Relaxed structures: Pm-3m ScPt(110) on Pnma NdGaO3(001)

3 cells of ScPt(110) on 1 of NdGaO3(001), with [1-11] along [100]; the film is strained by −3.2% and −4.1% in the plane and +3.9% along its normal. The learned potential PET-MAD placed the film on the substrate, for up to three pairs of terminations. DFT then relaxed up to 6 Å on each side of the interface, with the rest of the substrate held and the rest of the film rigid, and the same atoms of each slab alone.

The interface (14 Ga, 14 Nd, 42 O, 15 Pt and 15 Sc atoms), relaxed in r2SCAN+rVV10:
100
Lattice="5.5025 0 0 0 7.7085 0 0 0 44.8" pbc="T T F"
O 3.449 0.151 7.199
O 1.671 3.879 7.214
O 0.166 6.019 7.893
Ga 5.07 0.04 8.158
Nd 2.57 5.934 8.229
Nd 2.657 2.074 8.263
Ga 0.163 4.015 8.251
O 0.077 1.833 8.372
O 4.004 4.089 9.085
O 1.39 7.52 9.828
O 4.171 7.469 9.792
O 1.181 4.035 9.919
O 2.804 1.987 10.69
Nd 0.1 1.84 10.95
Nd 5.409 5.813 10.997
Ga 2.779 0.016 11.099
Ga 2.717 3.843 11.15
O 2.833 5.734 11.406
O 4.379 3.582 12.187
O 4.317 0.293 12.326
O 1.591 0.33 12.676
O 1.591 3.524 12.676
O 0.095 5.781 13.388
Ga 0 0 13.822
Nd 2.995 1.927 13.766
Ga 0 3.854 13.822
Nd 2.507 5.781 13.878
O 5.408 1.927 14.256
O 3.911 4.184 14.968
O 3.911 7.379 14.968
O 1.16 4.184 15.388
O 1.16 7.379 15.388
O 2.657 1.927 16.1
Ga 2.751 0 16.534
Ga 2.751 3.854 16.534
Nd 5.259 5.781 16.477
Nd 0.244 1.927 16.59
O 2.846 5.781 16.967
O 4.343 0.33 17.679
O 4.343 3.524 17.679
O 1.591 0.33 18.099
O 1.591 3.524 18.099
O 0.095 5.781 18.811
Ga 0 0 19.245
Nd 2.995 1.927 19.189
Ga 0 3.854 19.245
Nd 2.507 5.781 19.301
O 5.408 1.927 19.679
O 3.911 4.185 20.34
O 3.935 7.388 20.432
O 1.178 7.33 20.756
O 1.117 4.152 20.893
O 2.589 1.944 21.485
Ga 2.779 3.812 21.865
Nd 5.281 5.808 21.925
Ga 2.709 0.033 21.956
Nd 0.114 1.999 22.079
O 2.768 5.762 22.299
O 4.198 3.579 23.065
O 4.195 0.277 23.24
O 1.422 0.491 23.326
O 1.522 3.505 24.006
O 5.453 5.781 24.392
Nd 3.024 5.451 24.55
Ga 0.389 7.548 24.727
Nd 3.027 1.763 24.822
Ga 0.396 4.098 25.463
O 5.304 1.351 25.574
O 2.058 7.256 25.689
O 4.025 3.779 25.758
Sc 0.027 1.548 27.551
Sc 1.96 6.803 27.625
Sc 3.785 4.125 27.714
Pt 1.11 4.203 27.872
Pt 2.775 1.618 28.129
Pt 4.696 6.696 28.088
Pt 4.691 2.863 30.145
Sc 3.739 0.274 30.225
Sc 1.886 2.853 30.241
Sc 0.075 5.413 30.207
Pt 2.786 5.398 30.174
Pt 0.984 0.282 30.261
Sc 0.027 1.535 32.594
Pt 2.779 1.535 32.594
Pt 0.944 4.105 32.594
Sc 3.696 4.105 32.594
Sc 1.861 6.674 32.594
Pt 4.613 6.674 32.594
Sc 3.699 0.254 34.949
Sc 1.864 2.824 34.949
Sc 0.03 5.393 34.949
Pt 0.949 0.254 35.039
Pt 4.617 2.823 35.039
Pt 2.783 5.393 35.039
Pt 2.779 1.538 37.125
Pt 0.945 4.108 37.125
Pt 4.613 6.677 37.125
Sc 0.028 1.536 37.446
Sc 3.696 4.105 37.446
Sc 1.862 6.675 37.446

The slab of Pnma NdGaO3(001) alone (14 Ga, 14 Nd and 42 O atoms), relaxed in r2SCAN+rVV10:
70
Lattice="5.5025 0 0 0 7.7085 0 0 0 32" pbc="T T F"
O 3.449 0.151 6.674
O 1.671 3.879 6.689
O 0.166 6.019 7.368
Ga 5.07 0.04 7.633
Nd 2.657 2.074 7.738
Ga 0.163 4.015 7.726
Nd 2.57 5.934 7.704
O 0.077 1.833 7.847
O 4.004 4.089 8.561
O 1.39 7.52 9.303
O 4.171 7.469 9.267
O 1.181 4.035 9.394
O 2.804 1.987 10.165
Nd 0.1 1.84 10.425
Nd 5.409 5.813 10.472
Ga 2.779 0.016 10.574
Ga 2.717 3.843 10.625
O 2.833 5.734 10.881
O 4.379 3.582 11.662
O 4.317 0.293 11.802
O 1.591 0.33 12.152
O 1.591 3.524 12.152
O 0.095 5.781 12.864
Nd 2.995 1.927 13.241
Ga 0 0 13.297
Ga 0 3.854 13.297
Nd 2.507 5.781 13.353
O 5.408 1.927 13.731
O 3.911 4.184 14.443
O 3.911 7.379 14.443
O 1.16 4.184 14.863
O 1.16 7.379 14.863
O 2.657 1.927 15.575
Ga 2.751 0 16.009
Ga 2.751 3.854 16.009
Nd 5.259 5.781 15.952
Nd 0.244 1.927 16.065
O 2.846 5.781 16.442
O 4.343 0.33 17.154
O 4.343 3.524 17.154
O 1.591 0.33 17.575
O 1.591 3.524 17.575
O 0.095 5.781 18.287
Ga 0 0 18.72
Nd 2.995 1.927 18.664
Ga 0 3.854 18.72
Nd 2.507 5.781 18.776
O 5.408 1.927 19.154
O 3.89 4.157 19.825
O 3.968 7.403 19.936
O 1.224 7.33 20.181
O 1.106 4.204 20.376
O 2.579 1.991 21.027
Ga 2.702 0.004 21.424
Ga 2.773 3.866 21.372
Nd 0.09 1.907 21.48
Nd 5.338 5.897 21.542
O 2.814 5.726 21.886
O 4.345 3.596 22.561
O 1.282 0.283 22.67
O 4.085 0.313 22.678
O 1.537 3.597 23.448
O 5.365 5.891 24.03
Nd 2.961 1.753 24.248
Ga 5.355 3.619 24.239
Nd 2.878 5.581 24.23
Ga 0.441 7.663 24.311
O 5.328 1.665 24.653
O 2.084 7.516 25.215
O 3.855 3.804 25.266

The strained slab of Pm-3m ScPt(110) alone (15 Pt and 15 Sc atoms), relaxed in r2SCAN+rVV10:
30
Lattice="5.5025 0 0 0 7.7085 0 0 0 23.04" pbc="T T F"
Sc 0.02 1.623 6.667
Sc 3.689 4.192 6.668
Sc 1.855 6.761 6.667
Pt 2.771 1.622 6.955
Pt 0.938 4.192 6.955
Pt 4.606 6.761 6.956
Pt 0.938 0.336 9.1
Sc 3.689 0.338 9.147
Sc 1.855 2.908 9.147
Pt 4.606 2.906 9.101
Sc 0.021 5.477 9.147
Pt 2.771 5.477 9.101
Sc 0.029 1.627 11.525
Pt 2.78 1.627 11.525
Pt 0.946 4.197 11.525
Sc 3.697 4.197 11.525
Sc 1.863 6.766 11.525
Pt 4.614 6.766 11.525
Sc 3.7 0.346 13.879
Sc 1.866 2.916 13.879
Sc 0.032 5.485 13.879
Pt 0.95 0.346 13.97
Pt 4.618 2.915 13.97
Pt 2.784 5.485 13.97
Pt 2.781 1.63 16.056
Pt 0.946 4.2 16.056
Pt 4.615 6.769 16.056
Sc 0.029 1.628 16.377
Sc 3.697 4.197 16.377
Sc 1.863 6.767 16.377

The interface (14 Ga, 14 Nd, 42 O, 15 Pt and 15 Sc atoms), relaxed in r2SCAN+rVV10:
100
Lattice="5.5025 0 0 0 7.7085 0 0 0 44.8" pbc="T T F"
O 1.823 0.044 7.288
O 1.821 3.811 7.289
O 5.271 5.782 7.895
Nd 2.832 1.931 8.223
Nd 2.754 5.785 8.204
O 5.381 1.927 8.329
Ga 0.217 3.917 8.289
Ga 0.218 7.65 8.288
O 4.04 4.003 9.44
O 4.041 7.559 9.441
O 1.213 4.1 9.911
O 1.214 7.458 9.909
O 2.672 1.927 10.641
Ga 2.776 0.013 11.033
Nd 0.121 1.928 10.957
Ga 2.776 3.843 11.034
Nd 5.337 5.782 10.966
O 2.856 5.782 11.355
O 4.34 0.293 12.204
O 4.34 3.561 12.204
O 1.591 0.33 12.624
O 1.591 3.524 12.624
O 0.095 5.781 13.336
Nd 2.995 1.927 13.713
Ga 0 0 13.769
Ga 0 3.854 13.769
Nd 2.507 5.781 13.826
O 5.408 1.927 14.203
O 3.911 4.184 14.915
O 3.911 7.379 14.915
O 1.16 4.184 15.335
O 1.16 7.379 15.335
O 2.657 1.927 16.047
Nd 5.259 5.781 16.425
Ga 2.751 0 16.481
Nd 0.244 1.927 16.537
Ga 2.751 3.854 16.481
O 2.846 5.781 16.915
O 4.343 0.33 17.627
O 4.343 3.524 17.627
O 1.591 0.33 18.047
O 1.591 3.524 18.047
O 0.095 5.781 18.759
Nd 2.995 1.927 19.136
Ga 0 0 19.192
Ga 0 3.854 19.192
Nd 2.507 5.781 19.249
O 5.408 1.927 19.626
O 3.902 7.375 20.332
O 4.007 4.141 20.499
O 1.206 4.251 20.634
O 1.137 7.392 20.759
O 2.735 1.931 21.462
Ga 2.694 0.035 21.904
Ga 2.631 3.817 21.883
Nd 5.282 5.79 21.867
Nd 0.041 1.985 22.001
O 2.829 5.762 22.235
O 4.281 0.306 23.004
O 1.321 3.5 23.182
O 1.471 0.281 23.456
O 4.016 3.577 23.724
O 0.036 5.822 24.303
Nd 2.435 5.653 24.473
Ga 5.22 7.652 24.601
Nd 2.535 1.944 24.787
Ga 5.145 4.118 25.262
O 0.098 1.593 25.387
O 3.558 7.398 25.56
O 1.528 3.928 25.706
Sc 5.46 1.707 27.384
Sc 3.61 6.931 27.487
Sc 1.732 4.277 27.634
Pt 4.405 4.322 27.713
Pt 0.866 6.873 27.93
Pt 2.71 1.729 28.002
Pt 0.827 2.999 30.044
Sc 1.778 0.411 30.101
Pt 4.535 0.42 30.122
Sc 3.636 2.99 30.099
Pt 2.738 5.542 30.062
Sc 5.445 5.557 30.055
Pt 2.738 1.675 32.459
Sc 5.489 1.675 32.459
Sc 1.821 4.244 32.459
Pt 4.572 4.244 32.459
Pt 0.904 6.813 32.459
Sc 3.655 6.813 32.459
Sc 1.824 0.386 34.814
Sc 3.658 2.956 34.814
Sc 5.492 5.525 34.814
Pt 4.576 0.387 34.904
Pt 0.908 2.956 34.904
Pt 2.742 5.526 34.904
Pt 2.738 1.671 36.99
Pt 4.573 4.241 36.99
Pt 0.904 6.81 36.99
Sc 5.489 1.674 37.311
Sc 1.821 4.244 37.311
Sc 3.655 6.813 37.311

The slab of Pnma NdGaO3(001) alone (14 Ga, 14 Nd and 42 O atoms), relaxed in r2SCAN+rVV10:
70
Lattice="5.5025 0 0 0 7.7085 0 0 0 32" pbc="T T F"
O 1.823 0.044 6.801
O 1.821 3.811 6.802
O 5.271 5.782 7.408
Nd 2.832 1.931 7.736
Nd 2.754 5.785 7.718
O 5.381 1.927 7.842
Ga 0.217 3.917 7.802
Ga 0.218 7.65 7.801
O 4.04 4.003 8.953
O 4.041 7.559 8.954
O 1.213 4.1 9.424
O 1.214 7.458 9.423
O 2.672 1.927 10.155
Ga 2.776 0.013 10.546
Nd 0.121 1.928 10.47
Ga 2.776 3.843 10.547
Nd 5.337 5.782 10.479
O 2.856 5.782 10.868
O 4.34 0.293 11.717
O 4.34 3.561 11.717
O 1.591 0.33 12.137
O 1.591 3.524 12.137
O 0.095 5.781 12.849
Nd 2.995 1.927 13.226
Ga 0 0 13.283
Ga 0 3.854 13.283
Nd 2.507 5.781 13.339
O 5.408 1.927 13.716
O 3.911 4.184 14.428
O 3.911 7.379 14.428
O 1.16 4.184 14.848
O 1.16 7.379 14.848
O 2.657 1.927 15.56
Nd 5.259 5.781 15.938
Ga 2.751 0 15.994
Ga 2.751 3.854 15.994
Nd 0.244 1.927 16.05
O 2.846 5.781 16.428
O 4.343 0.33 17.14
O 4.343 3.524 17.14
O 1.591 0.33 17.56
O 1.591 3.524 17.56
O 0.095 5.781 18.272
Nd 2.995 1.927 18.649
Ga 0 0 18.706
Ga 0 3.854 18.706
Nd 2.507 5.781 18.762
O 5.408 1.927 19.139
O 3.91 4.168 19.848
O 3.911 7.395 19.849
O 1.168 4.215 20.265
O 1.168 7.348 20.265
O 2.586 1.927 21.018
Ga 2.732 3.863 21.411
Ga 2.732 7.699 21.411
Nd 0.214 1.927 21.457
Nd 5.338 5.781 21.468
O 2.924 5.781 21.878
O 4.304 0.349 22.491
O 4.304 3.506 22.49
O 1.465 0.178 22.975
O 1.466 3.675 22.976
O 0.127 5.781 24.01
Ga 5.275 0.08 24.11
Ga 5.276 3.772 24.109
Nd 2.744 1.926 24.166
Nd 2.616 5.78 24.194
O 0.279 1.926 24.551
O 3.658 3.912 25.066
O 3.657 7.649 25.066
